Relaxed crystal structures

Hf6PtAl2 (P-62m), relaxed in r2SCAN:
{"group": "P-62m", "cell": {"a": 7.911, "c": 3.346}, "sites": [["Hf", "3f", 0.3991, 0, 0], ["Hf", "3g", 0.733, 0, 0.5], ["Pt", "1a", 0, 0, 0], ["Al", "2d", "1/3", "2/3", 0.5]]}

Hf6CoBi2 (P-62m), relaxed in r2SCAN:
{"group": "P-62m", "cell": {"a": 7.813, "c": 3.614}, "sites": [["Hf", "3f", 0.3885, 0, 0], ["Hf", "3g", 0.766, 0, 0.5], ["Co", "1a", 0, 0, 0], ["Bi", "2d", "1/3", "2/3", 0.5]]}

Hf6FeSb2 (P-62m), relaxed in r2SCAN:
{"group": "P-62m", "cell": {"a": 7.703, "c": 3.605}, "sites": [["Hf", "3f", 0.3967, 0, 0], ["Hf", "3g", 0.7599, 0, 0.5], ["Fe", "1a", 0, 0, 0], ["Sb", "2d", "1/3", "2/3", 0.5]]}

Hf6RuSb2 (P-62m), relaxed in r2SCAN:
{"group": "P-62m", "cell": {"a": 7.799, "c": 3.585}, "sites": [["Hf", "3f", 0.3991, 0, 0], ["Hf", "3g", 0.7515, 0, 0.5], ["Ru", "1a", 0, 0, 0], ["Sb", "2d", "1/3", "2/3", 0.5]]}

Hf6OsTe2 (P-62m), relaxed in r2SCAN:
{"group": "P-62m", "cell": {"a": 7.805, "c": 3.579}, "sites": [["Hf", "3f", 0.4007, 0, 0], ["Hf", "3g", 0.7498, 0, 0.5], ["Os", "1a", 0, 0, 0], ["Te", "2d", "1/3", "2/3", 0.5]]}

Hf6OsSb2 (P-62m), relaxed in r2SCAN:
{"group": "P-62m", "cell": {"a": 7.796, "c": 3.611}, "sites": [["Hf", "3f", 0.3969, 0, 0], ["Hf", "3g", 0.7506, 0, 0.5], ["Os", "1a", 0, 0, 0], ["Sb", "2d", "1/3", "2/3", 0.5]]}

Hf6RuAl2 (P-62m), relaxed in r2SCAN:
{"group": "P-62m", "cell": {"a": 7.941, "c": 3.274}, "sites": [["Hf", "3f", 0.396, 0, 0], ["Hf", "3g", 0.7377, 0, 0.5], ["Ru", "1a", 0, 0, 0], ["Al", "2d", "1/3", "2/3", 0.5]]}

Hf6OsAl2 (P-62m), relaxed in r2SCAN:
{"group": "P-62m", "cell": {"a": 7.942, "c": 3.296}, "sites": [["Hf", "3f", 0.3924, 0, 0], ["Hf", "3g", 0.7358, 0, 0.5], ["Os", "1a", 0, 0, 0], ["Al", "2d", "1/3", "2/3", 0.5]]}

Hf6IrAl2 (P-62m), relaxed in r2SCAN:
{"group": "P-62m", "cell": {"a": 7.925, "c": 3.32}, "sites": [["Hf", "3f", 0.3975, 0, 0], ["Hf", "3g", 0.7374, 0, 0.5], ["Ir", "1a", 0, 0, 0], ["Al", "2d", "1/3", "2/3", 0.5]]}

Hf3Zr3IrAl2 (P-62m), relaxed in r2SCAN:
{"group": "P-62m", "cell": {"a": 7.948, "c": 3.378}, "sites": [["Zr", "3f", 0.4003, 0, 0], ["Hf", "3g", 0.7406, 0, 0.5], ["Ir", "1a", 0, 0, 0], ["Al", "2d", "1/3", "2/3", 0.5]]}

Zr4Al3 (P6/mmm), relaxed in r2SCAN:
{"group": "P6/mmm", "cell": {"a": 5.441, "c": 5.392}, "sites": [["Zr", "2e", 0, 0, 0.2609], ["Zr", "2d", "1/3", "2/3", 0.5], ["Al", "3f", 0.5, 0, 0]]}
